Relaxed structures from a DFT study of Si on Ag's site at the 1/2⟨110⟩ edge dislocation in Ag (Fm-3m)

They can include metastable forms and reference structures, such as a clean host or a free molecule. Learned potentials proposed many of the starting structures, and made any amorphous part.

The defect in the dipole's cell (Ag743Si), relaxed in PBEsol with the first 500 atoms held:
744
Lattice="44.7243 0 0 0.0742 28.0606 2.4825 0 0 9.93" pbc="T T T"
Ag 2.851 1.278 0.74
Ag 17.828 1.309 0.727
Ag 5.831 1.37 0.713
Ag 8.823 1.406 0.7
Ag 11.834 1.407 0.698
Ag 14.84 1.382 0.706
Ag 21.371 8.113 0.733
Ag 26.768 0.944 0.816
Ag 29.738 0.881 0.825
Ag 32.713 0.858 0.827
Ag 35.686 0.871 0.828
Ag 38.652 0.923 0.821
Ag 41.619 1.02 0.801
Ag 23.794 1.052 0.793
Ag 44.594 1.149 0.772
Ag 20.813 1.187 0.76
Ag 2.205 8.219 0.763
Ag 18.615 8.267 0.823
Ag 4.942 8.344 0.886
Ag 15.89 8.344 0.969
Ag 7.666 8.354 1.034
Ag 10.408 8.318 1.119
Ag 13.159 8.323 1.093
Ag 7.291 3.689 1.427
Ag 10.323 3.689 1.405
Ag 13.361 3.683 1.412
Ag 16.388 3.652 1.448
Ag 22.384 3.413 1.539
Ag 1.283 3.509 1.516
Ag 19.396 3.549 1.497
Ag 4.277 3.631 1.471
Ag 28.517 10.221 1.529
Ag 28.304 3.215 1.581
Ag 31.247 3.175 1.585
Ag 34.188 3.17 1.587
Ag 37.128 3.201 1.586
Ag 25.353 3.294 1.567
Ag 40.073 3.27 1.574
Ag 43.03 3.377 1.551
Ag 25.702 10.288 1.553
Ag 22.903 10.407 1.585
Ag 20.121 10.562 1.635
Ag 25.831 17.373 1.585
Ag 3.462 10.659 1.667
Ag 6.243 10.733 1.748
Ag 17.342 10.686 1.708
Ag 23.053 17.515 1.652
Ag 20.268 17.665 1.696
Ag 6.171 17.817 1.743
Ag 14.646 17.824 1.748
Ag 17.464 17.769 1.726
Ag 9.02 10.729 1.817
Ag 11.79 10.718 1.832
Ag 14.562 10.723 1.789
Ag 8.997 17.844 1.758
Ag 11.822 17.844 1.761
Ag 8.808 5.973 2.09
Ag 11.844 5.965 2.076
Ag 14.892 5.957 2.115
Ag 17.975 5.896 2.209
Ag 5.738 5.956 2.161
Ag 41.464 5.625 2.344
Ag 23.972 5.651 2.331
Ag 44.409 5.737 2.311
Ag 21.005 5.773 2.288
Ag 2.676 5.865 2.253
Ag 29.819 5.511 2.363
Ag 32.726 5.492 2.366
Ag 35.631 5.503 2.367
Ag 38.542 5.545 2.361
Ag 26.904 5.562 2.354
Ag 27.154 12.611 2.386
Ag 24.356 12.707 2.422
Ag 7.437 27.154 2.445
Ag 10.408 27.176 2.444
Ag 13.383 27.163 2.445
Ag 21.567 12.853 2.458
Ag 18.78 12.996 2.5
Ag 4.818 13.067 2.527
Ag 24.57 19.807 2.48
Ag 25.29 26.754 2.535
Ag 22.306 26.885 2.501
Ag 1.503 26.981 2.479
Ag 19.326 27.015 2.471
Ag 4.472 27.089 2.455
Ag 16.354 27.112 2.452
Ag 7.614 13.105 2.576
Ag 10.404 13.104 2.605
Ag 13.193 13.098 2.594
Ag 15.985 13.076 2.55
Ag 21.801 19.961 2.551
Ag 18.983 20.08 2.573
Ag 7.549 20.188 2.581
Ag 10.413 20.203 2.584
Ag 13.275 20.193 2.583
Ag 16.134 20.155 2.579
Ag 31.277 26.631 2.572
Ag 28.276 26.666 2.561
Ag 1.36 1.215 3.238
Ag 4.34 1.331 3.207
Ag 19.32 1.252 3.226
Ag 7.325 1.394 3.187
Ag 10.328 1.41 3.181
Ag 13.339 1.399 3.183
Ag 16.335 1.353 3.197
Ag 31.307 7.837 3.17
Ag 25.595 7.933 3.179
Ag 28.447 7.867 3.174
Ag 22.768 8.042 3.195
Ag 0.821 8.142 3.21
Ag 25.787 15.014 3.243
Ag 28.253 0.907 3.305
Ag 31.225 0.865 3.309
Ag 34.2 0.86 3.31
Ag 37.169 0.891 3.308
Ag 25.282 0.993 3.289
Ag 40.134 0.966 3.295
Ag 22.304 1.118 3.26
Ag 43.105 1.082 3.269
Ag 19.987 8.192 3.252
Ag 3.578 8.291 3.299
Ag 22.998 15.146 3.287
Ag 20.211 15.298 3.324
Ag 17.251 8.322 3.375
Ag 6.304 8.363 3.445
Ag 17.415 15.407 3.36
Ag 6.198 15.457 3.383
Ag 9.004 15.478 3.409
Ag 11.808 15.476 3.415
Ag 14.612 15.46 3.395
Ag 20.63 22.358 3.43
Ag 6.052 22.502 3.391
Ag 8.961 22.537 3.387
Ag 11.866 22.54 3.388
Ag 14.774 22.515 3.392
Ag 17.692 22.455 3.404
Ag 14.527 8.338 3.522
Ag 23.609 22.231 3.481
Ag 9.034 8.334 3.572
Ag 11.785 8.315 3.603
Ag 26.657 22.117 3.568
Ag 5.781 3.67 3.93
Ag 8.806 3.692 3.894
Ag 11.843 3.686 3.887
Ag 14.876 3.675 3.91
Ag 23.871 3.349 4.037
Ag 41.549 3.32 4.047
Ag 44.516 3.442 4.017
Ag 20.892 3.481 4.002
Ag 2.778 3.575 3.977
Ag 17.894 3.609 3.955
Ag 27.108 10.249 4.022
Ag 24.3 10.341 4.05
Ag 26.83 3.249 4.058
Ag 29.776 3.19 4.066
Ag 32.718 3.168 4.068
Ag 35.658 3.181 4.069
Ag 38.599 3.23 4.064
Ag 21.511 10.482 4.09
Ag 24.442 17.438 4.104
Ag 18.733 10.634 4.151
Ag 4.852 10.708 4.189
Ag 15.952 10.715 4.233
Ag 21.663 17.594 4.159
Ag 18.868 17.723 4.195
Ag 7.584 17.835 4.234
Ag 10.41 17.846 4.244
Ag 13.234 17.837 4.239
Ag 16.056 17.802 4.22
Ag 22.225 24.591 4.223
Ag 19.252 24.716 4.192
Ag 4.529 24.784 4.176
Ag 7.472 24.844 4.168
Ag 16.298 24.805 4.175
Ag 10.412 24.866 4.168
Ag 13.353 24.854 4.169
Ag 7.633 10.738 4.27
Ag 10.406 10.721 4.314
Ag 13.175 10.72 4.3
Ag 28.23 24.369 4.316
Ag 25.218 24.456 4.268
Ag 16.433 5.937 4.64
Ag 7.278 5.972 4.6
Ag 10.327 5.968 4.559
Ag 13.363 5.963 4.571
Ag 19.499 5.839 4.736
Ag 4.199 5.92 4.693
Ag 28.363 5.532 4.842
Ag 31.273 5.498 4.847
Ag 34.178 5.494 4.849
Ag 37.086 5.52 4.848
Ag 25.441 5.602 4.827
Ag 40.001 5.581 4.837
Ag 22.495 5.708 4.795
Ag 42.932 5.678 4.812
Ag 1.173 5.801 4.769
Ag 25.754 12.651 4.886
Ag 22.96 12.776 4.922
Ag 25.937 19.738 4.901
Ag 2.988 27.04 4.948
Ag 5.954 27.127 4.931
Ag 14.869 27.143 4.93
Ag 17.839 27.069 4.942
Ag 8.922 27.17 4.926
Ag 11.896 27.174 4.927
Ag 20.174 12.93 4.96
Ag 17.383 13.045 5.007
Ag 6.216 13.094 5.035
Ag 23.192 19.886 5.006
Ag 20.397 20.026 5.048
Ag 26.782 26.703 5.033
Ag 23.798 26.817 5.001
Ag 44.739 26.916 4.976
Ag 20.815 26.952 4.968
Ag 9.01 13.107 5.078
Ag 11.798 13.101 5.087
Ag 14.588 13.092 5.058
Ag 17.561 20.123 5.059
Ag 6.118 20.168 5.062
Ag 8.981 20.199 5.065
Ag 11.844 20.201 5.067
Ag 14.705 20.178 5.064
Ag 29.774 26.643 5.051
Ag 44.594 1.149 5.736
Ag 20.813 1.187 5.725
Ag 2.851 1.278 5.705
Ag 17.828 1.309 5.692
Ag 5.831 1.37 5.678
Ag 8.823 1.406 5.665
Ag 11.834 1.407 5.663
Ag 14.84 1.382 5.671
Ag 29.877 7.848 5.654
Ag 27.019 7.895 5.659
Ag 24.177 7.982 5.667
Ag 21.371 8.113 5.698
Ag 2.206 8.219 5.728
Ag 24.391 15.073 5.749
Ag 26.768 0.944 5.781
Ag 29.738 0.881 5.79
Ag 32.713 0.858 5.792
Ag 35.686 0.87 5.793
Ag 38.651 0.923 5.786
Ag 41.619 1.02 5.766
Ag 23.794 1.052 5.758
Ag 18.615 8.267 5.788
Ag 21.605 15.224 5.789
Ag 18.814 15.36 5.824
Ag 4.942 8.344 5.851
Ag 15.89 8.344 5.934
Ag 16.013 15.44 5.86
Ag 7.601 15.472 5.88
Ag 10.407 15.479 5.898
Ag 13.21 15.471 5.89
Ag 22.113 22.297 5.934
Ag 19.157 22.411 5.897
Ag 4.594 22.471 5.879
Ag 7.507 22.523 5.871
Ag 10.414 22.542 5.87
Ag 13.32 22.531 5.872
Ag 16.231 22.489 5.879
Ag 7.666 8.354 5.999
Ag 25.123 22.168 6.002
Ag 10.408 8.318 6.084
Ag 13.159 8.323 6.058
Ag 4.277 3.631 6.436
Ag 7.291 3.689 6.392
Ag 10.324 3.689 6.37
Ag 13.361 3.683 6.378
Ag 16.388 3.652 6.413
Ag 28.304 3.215 6.546
Ag 25.353 3.294 6.532
Ag 40.073 3.27 6.54
Ag 22.384 3.413 6.504
Ag 43.03 3.377 6.516
Ag 1.283 3.509 6.481
Ag 19.396 3.549 6.462
Ag 28.517 10.221 6.494
Ag 25.702 10.289 6.518
Ag 25.831 17.373 6.55
Ag 31.247 3.175 6.55
Ag 34.188 3.17 6.552
Ag 37.128 3.201 6.55
Ag 22.903 10.407 6.55
Ag 20.121 10.562 6.6
Ag 3.462 10.659 6.632
Ag 23.053 17.515 6.617
Ag 8.942 24.859 6.65
Ag 6.243 10.733 6.713
Ag 17.343 10.687 6.673
Ag 20.268 17.665 6.661
Ag 6.171 17.817 6.708
Ag 8.997 17.844 6.723
Ag 11.822 17.844 6.725
Ag 14.646 17.824 6.713
Ag 17.464 17.769 6.691
Ag 23.719 24.522 6.727
Ag 3.054 24.738 6.667
Ag 20.736 24.657 6.689
Ag 6.001 24.819 6.653
Ag 14.825 24.834 6.654
Ag 17.773 24.765 6.664
Ag 11.883 24.864 6.651
Ag 9.02 10.73 6.781
Ag 11.79 10.718 6.797
Ag 14.563 10.723 6.754
Ag 26.722 24.403 6.775
Ag 11.843 5.965 7.041
Ag 5.738 5.956 7.126
Ag 8.807 5.973 7.055
Ag 14.893 5.957 7.08
Ag 2.676 5.865 7.218
Ag 17.974 5.896 7.174
Ag 29.819 5.511 7.328
Ag 32.726 5.492 7.331
Ag 35.631 5.503 7.332
Ag 38.542 5.546 7.326
Ag 26.904 5.562 7.319
Ag 41.464 5.625 7.309
Ag 23.972 5.651 7.296
Ag 44.409 5.737 7.276
Ag 21.005 5.773 7.252
Ag 27.154 12.611 7.351
Ag 24.356 12.707 7.386
Ag 21.567 12.853 7.423
Ag 24.57 19.807 7.445
Ag 1.503 26.981 7.444
Ag 19.326 27.015 7.436
Ag 4.472 27.089 7.42
Ag 16.354 27.112 7.416
Ag 7.437 27.154 7.41
Ag 10.408 27.176 7.409
Ag 13.383 27.163 7.411
Ag 18.78 12.996 7.465
Ag 4.818 13.067 7.492
Ag 7.614 13.105 7.541
Ag 15.985 13.076 7.515
Ag 21.801 19.961 7.516
Ag 18.983 20.08 7.538
Ag 7.549 20.188 7.546
Ag 10.413 20.203 7.549
Ag 13.275 20.193 7.548
Ag 16.134 20.155 7.544
Ag 31.277 26.631 7.537
Ag 28.276 26.666 7.526
Ag 25.29 26.754 7.5
Ag 22.306 26.885 7.466
Ag 10.404 13.104 7.57
Ag 13.192 13.098 7.559
Ag 10.327 1.41 8.146
Ag 13.339 1.398 8.148
Ag 31.307 7.837 8.135
Ag 25.595 7.933 8.144
Ag 28.447 7.867 8.139
Ag 22.304 1.118 8.225
Ag 43.105 1.082 8.234
Ag 1.36 1.215 8.203
Ag 4.34 1.331 8.172
Ag 19.32 1.252 8.191
Ag 7.325 1.394 8.152
Ag 16.335 1.353 8.162
Ag 22.768 8.043 8.16
Ag 0.821 8.142 8.175
Ag 19.987 8.192 8.217
Ag 25.787 15.014 8.208
Ag 28.253 0.907 8.27
Ag 31.225 0.865 8.274
Ag 34.2 0.86 8.275
Ag 37.169 0.891 8.273
Ag 25.282 0.993 8.254
Ag 40.134 0.966 8.26
Ag 3.578 8.291 8.264
Ag 17.251 8.322 8.34
Ag 22.998 15.146 8.252
Ag 20.211 15.298 8.289
Ag 17.414 15.407 8.325
Ag 6.198 15.457 8.348
Ag 6.304 8.363 8.41
Ag 9.004 15.478 8.374
Ag 11.808 15.476 8.38
Ag 14.612 15.46 8.36
Ag 23.609 22.231 8.445
Ag 20.63 22.358 8.395
Ag 6.052 22.502 8.356
Ag 8.961 22.537 8.352
Ag 11.866 22.54 8.353
Ag 14.774 22.515 8.357
Ag 17.692 22.455 8.369
Ag 9.034 8.333 8.537
Ag 14.527 8.338 8.487
Ag 26.657 22.117 8.533
Ag 11.785 8.315 8.568
Ag 2.778 3.575 8.942
Ag 17.894 3.609 8.92
Ag 5.782 3.67 8.895
Ag 8.805 3.692 8.86
Ag 11.843 3.686 8.852
Ag 14.877 3.675 8.874
Ag 26.83 3.249 9.023
Ag 29.776 3.19 9.031
Ag 32.718 3.168 9.033
Ag 35.658 3.181 9.034
Ag 38.599 3.23 9.029
Ag 23.871 3.349 9.002
Ag 41.55 3.319 9.012
Ag 44.516 3.442 8.982
Ag 20.893 3.481 8.967
Ag 27.108 10.249 8.987
Ag 24.3 10.341 9.015
Ag 21.51 10.483 9.055
Ag 18.732 10.634 9.116
Ag 24.442 17.438 9.068
Ag 21.663 17.594 9.123
Ag 4.529 24.783 9.141
Ag 7.472 24.844 9.133
Ag 16.298 24.805 9.14
Ag 10.413 24.866 9.133
Ag 13.353 24.854 9.134
Ag 4.852 10.708 9.154
Ag 7.633 10.737 9.235
Ag 15.952 10.715 9.198
Ag 18.868 17.723 9.159
Ag 7.584 17.835 9.198
Ag 10.41 17.847 9.208
Ag 13.234 17.837 9.203
Ag 16.056 17.802 9.184
Ag 25.218 24.456 9.233
Ag 22.225 24.591 9.188
Ag 19.252 24.716 9.157
Ag 10.405 10.721 9.279
Ag 13.175 10.721 9.265
Ag 28.231 24.369 9.281
Ag 10.328 5.968 9.524
Ag 13.363 5.963 9.535
Ag 16.434 5.937 9.606
Ag 7.278 5.973 9.566
Ag 1.173 5.801 9.734
Ag 19.5 5.839 9.701
Ag 4.199 5.92 9.658
Ag 28.363 5.532 9.807
Ag 31.273 5.498 9.812
Ag 34.178 5.494 9.814
Ag 37.086 5.52 9.813
Ag 25.441 5.602 9.792
Ag 40.001 5.581 9.802
Ag 22.495 5.708 9.76
Ag 42.932 5.678 9.777
Ag 25.754 12.651 9.851
Ag 22.961 12.776 9.887
Ag 20.174 12.93 9.925
Ag 25.937 19.739 9.865
Ag 44.739 26.916 9.94
Ag 2.988 27.04 9.912
Ag 20.815 26.952 9.932
Ag 5.954 27.127 9.895
Ag 14.869 27.143 9.894
Ag 17.839 27.069 9.906
Ag 8.921 27.17 9.89
Ag 11.896 27.174 9.892
Ag 17.383 13.045 9.972
Ag 6.216 13.094 10
Ag 9.01 13.106 10.043
Ag 14.588 13.092 10.023
Ag 23.192 19.886 9.97
Ag 20.397 20.026 10.012
Ag 17.561 20.123 10.023
Ag 6.118 20.168 10.026
Ag 8.981 20.199 10.029
Ag 11.844 20.201 10.031
Ag 14.705 20.178 10.028
Ag 29.774 26.643 10.015
Ag 26.782 26.703 9.997
Ag 23.798 26.817 9.965
Ag 11.798 13.101 10.052
Ag 29.877 7.848 10.619
Ag 27.019 7.895 10.624
Ag 24.177 7.982 10.632
Ag 24.391 15.073 10.713
Ag 21.605 15.224 10.753
Ag 16.014 15.439 10.824
Ag 18.814 15.36 10.788
Ag 7.601 15.472 10.844
Ag 4.595 22.471 10.843
Ag 7.507 22.523 10.835
Ag 10.414 22.542 10.834
Ag 13.32 22.531 10.836
Ag 16.231 22.489 10.843
Ag 10.406 15.479 10.862
Ag 13.21 15.471 10.854
Ag 22.113 22.297 10.898
Ag 19.158 22.411 10.861
Ag 25.123 22.168 10.966
Ag 3.054 24.739 11.631
Ag 6.002 24.819 11.617
Ag 14.825 24.834 11.618
Ag 17.773 24.765 11.628
Ag 8.943 24.859 11.614
Ag 11.883 24.864 11.615
Ag 26.722 24.403 11.739
Ag 23.719 24.522 11.691
Ag 20.736 24.657 11.653
Ag 31.34 10.194 1.512
Ag 34.166 10.189 1.51
Ag 36.992 10.21 1.52
Ag 39.811 10.265 1.539
Ag 42.619 10.366 1.566
Ag 0.684 10.513 1.605
Ag 39.709 17.34 1.582
Ag 42.481 17.474 1.654
Ag 0.544 17.629 1.697
Ag 3.349 17.748 1.723
Ag 32.778 19.719 2.146
Ag 30.029 19.701 2.204
Ag 35.53 19.692 2.197
Ag 32.762 12.557 2.334
Ag 35.566 12.557 2.347
Ag 27.301 19.697 2.344
Ag 38.255 19.688 2.348
Ag 29.958 12.569 2.351
Ag 38.371 12.596 2.371
Ag 41.172 12.667 2.412
Ag 43.963 12.809 2.442
Ag 2.026 12.96 2.482
Ag 40.98 19.765 2.484
Ag 40.268 26.723 2.541
Ag 43.246 26.846 2.508
Ag 43.748 19.924 2.557
Ag 1.839 20.051 2.576
Ag 4.688 20.139 2.578
Ag 34.292 26.624 2.573
Ag 37.288 26.647 2.565
Ag 31.375 14.936 3.147
Ag 34.162 14.931 3.149
Ag 34.171 7.833 3.17
Ag 37.034 7.856 3.173
Ag 39.892 7.912 3.175
Ag 42.737 8.008 3.181
Ag 28.583 14.949 3.19
Ag 36.955 14.94 3.174
Ag 39.749 14.984 3.233
Ag 42.539 15.107 3.287
Ag 0.6 15.26 3.318
Ag 3.394 15.386 3.351
Ag 0.194 22.324 3.437
Ag 3.133 22.43 3.405
Ag 41.935 22.193 3.486
Ag 38.892 22.095 3.579
Ag 29.737 22.072 3.652
Ag 32.777 22.069 3.676
Ag 35.818 22.059 3.657
Ag 30.005 17.311 3.948
Ag 32.778 17.317 3.913
Ag 35.554 17.304 3.928
Ag 29.928 10.204 4.001
Ag 32.753 10.189 3.992
Ag 35.579 10.193 3.997
Ag 38.402 10.231 4.012
Ag 41.217 10.306 4.036
Ag 27.224 17.331 4.026
Ag 38.323 17.31 4.021
Ag 44.016 10.436 4.066
Ag 2.073 10.59 4.115
Ag 41.093 17.401 4.118
Ag 43.875 17.555 4.163
Ag 1.946 17.695 4.195
Ag 4.759 17.788 4.216
Ag 43.324 24.554 4.23
Ag 1.575 24.683 4.197
Ag 31.261 24.349 4.346
Ag 34.301 24.344 4.346
Ag 37.327 24.349 4.323
Ag 40.335 24.428 4.275
Ag 31.401 19.715 4.645
Ag 34.154 19.713 4.638
Ag 36.891 19.671 4.748
Ag 31.36 12.561 4.822
Ag 34.164 12.558 4.819
Ag 36.968 12.569 4.838
Ag 28.663 19.688 4.751
Ag 28.556 12.585 4.85
Ag 39.773 12.621 4.874
Ag 42.568 12.736 4.909
Ag 0.632 12.886 4.944
Ag 39.613 19.708 4.906
Ag 3.42 13.022 4.986
Ag 42.358 19.848 5.008
Ag 38.778 26.678 5.038
Ag 41.758 26.783 5.008
Ag 0.426 19.993 5.055
Ag 3.261 20.101 5.06
Ag 32.784 26.625 5.055
Ag 35.792 26.63 5.053
Ag 29.98 14.939 5.648
Ag 32.769 14.934 5.624
Ag 35.56 14.932 5.641
Ag 32.74 7.833 5.653
Ag 35.603 7.842 5.654
Ag 38.464 7.88 5.657
Ag 41.317 7.955 5.661
Ag 44.146 8.071 5.673
Ag 38.35 14.941 5.68
Ag 27.185 14.973 5.699
Ag 41.14 15.041 5.747
Ag 43.93 15.183 5.785
Ag 1.995 15.329 5.817
Ag 4.795 15.429 5.849
Ag 43.434 22.261 5.941
Ag 1.667 22.381 5.902
Ag 40.423 22.141 6.009
Ag 28.2 22.084 6.098
Ag 37.352 22.056 6.111
Ag 31.26 22.069 6.154
Ag 34.289 22.069 6.153
Ag 31.394 17.316 6.407
Ag 34.168 17.314 6.401
Ag 31.341 10.195 6.478
Ag 34.168 10.193 6.475
Ag 36.992 10.212 6.487
Ag 39.811 10.267 6.508
Ag 42.617 10.371 6.532
Ag 28.616 17.313 6.467
Ag 36.936 17.298 6.464
Ag 0.684 10.513 6.57
Ag 39.688 17.343 6.584
Ag 42.477 17.477 6.623
Ag 0.542 17.629 6.664
Ag 3.349 17.748 6.69
Ag 41.831 24.488 6.735
Ag 0.091 24.621 6.695
Ag 32.779 24.348 6.834
Ag 35.818 24.339 6.82
Ag 29.744 24.353 6.817
Ag 38.831 24.375 6.783
Ag 32.777 19.719 7.111
Ag 30.029 19.701 7.17
Ag 35.521 19.706 7.156
Ag 29.959 12.57 7.316
Ag 32.764 12.561 7.299
Ag 35.57 12.57 7.311
Ag 38.371 12.599 7.344
Ag 27.301 19.696 7.31
Ag 38.252 19.658 7.312
Ag 41.168 12.683 7.377
Ag 43.962 12.81 7.408
Ag 2.025 12.96 7.446
Ag 40.986 19.788 7.441
Ag 43.747 19.924 7.523
Ag 1.839 20.051 7.542
Ag 4.688 20.139 7.543
Ag 34.291 26.624 7.538
Ag 37.287 26.649 7.529
Ag 40.267 26.725 7.507
Ag 43.248 26.848 7.475
Ag 34.172 7.835 8.135
Ag 37.034 7.855 8.137
Ag 39.893 7.912 8.141
Ag 42.736 8.009 8.146
Ag 31.379 14.937 8.114
Ag 34.171 14.938 8.11
Ag 28.585 14.95 8.154
Ag 36.966 14.957 8.154
Ag 39.736 15.009 8.211
Ag 42.532 15.109 8.248
Ag 0.597 15.26 8.284
Ag 3.393 15.386 8.315
Ag 0.194 22.324 8.402
Ag 3.133 22.43 8.371
Ag 38.89 22.078 8.541
Ag 41.939 22.2 8.456
Ag 29.736 22.072 8.616
Ag 32.777 22.067 8.644
Ag 35.82 22.055 8.623
Ag 30.013 17.311 8.912
Ag 32.8 17.318 8.879
Ag 35.599 17.305 8.905
Ag 29.929 10.205 8.967
Ag 32.753 10.19 8.955
Ag 35.58 10.197 8.962
Ag 38.403 10.229 8.979
Ag 41.216 10.312 9
Ag 44.017 10.436 9.029
Ag 27.227 17.331 8.99
Si 38.317 17.303 8.988
Ag 2.073 10.591 9.08
Ag 41.044 17.395 9.068
Ag 43.851 17.554 9.126
Ag 1.936 17.694 9.159
Ag 4.756 17.788 9.181
Ag 40.33 24.422 9.239
Ag 43.326 24.555 9.198
Ag 1.575 24.683 9.162
Ag 31.261 24.349 9.311
Ag 34.301 24.341 9.311
Ag 37.328 24.351 9.284
Ag 31.404 19.714 9.609
Ag 34.16 19.708 9.607
Ag 28.665 19.688 9.716
Ag 36.899 19.662 9.704
Ag 28.556 12.585 9.814
Ag 31.36 12.562 9.786
Ag 34.164 12.555 9.782
Ag 36.971 12.576 9.805
Ag 39.771 12.631 9.839
Ag 42.57 12.731 9.872
Ag 0.632 12.886 9.908
Ag 39.604 19.675 9.856
Ag 3.42 13.022 9.951
Ag 42.347 19.845 9.976
Ag 0.42 19.991 10.018
Ag 3.259 20.1 10.026
Ag 32.784 26.624 10.02
Ag 35.791 26.631 10.018
Ag 38.779 26.679 10.003
Ag 41.756 26.781 9.973
Ag 32.74 7.833 10.617
Ag 35.603 7.84 10.619
Ag 38.464 7.878 10.622
Ag 41.317 7.955 10.625
Ag 44.147 8.071 10.638
Ag 29.98 14.94 10.612
Ag 32.768 14.934 10.588
Ag 35.55 14.919 10.614
Ag 38.354 14.968 10.647
Ag 27.186 14.973 10.663
Ag 41.156 15.025 10.717
Ag 43.934 15.183 10.749
Ag 1.997 15.329 10.782
Ag 4.795 15.429 10.814
Ag 43.435 22.257 10.907
Ag 1.667 22.38 10.866
Ag 40.414 22.117 10.969
Ag 28.2 22.084 11.063
Ag 31.261 22.069 11.118
Ag 34.293 22.063 11.121
Ag 37.347 22.06 11.065
Ag 28.616 17.313 11.43
Ag 31.395 17.316 11.37
Ag 34.171 17.312 11.363
Ag 36.958 17.305 11.386
Ag 38.833 24.373 11.745
Ag 41.827 24.48 11.696
Ag 0.089 24.62 11.66
Ag 32.781 24.347 11.797
Ag 35.817 24.34 11.784
Ag 29.744 24.354 11.782
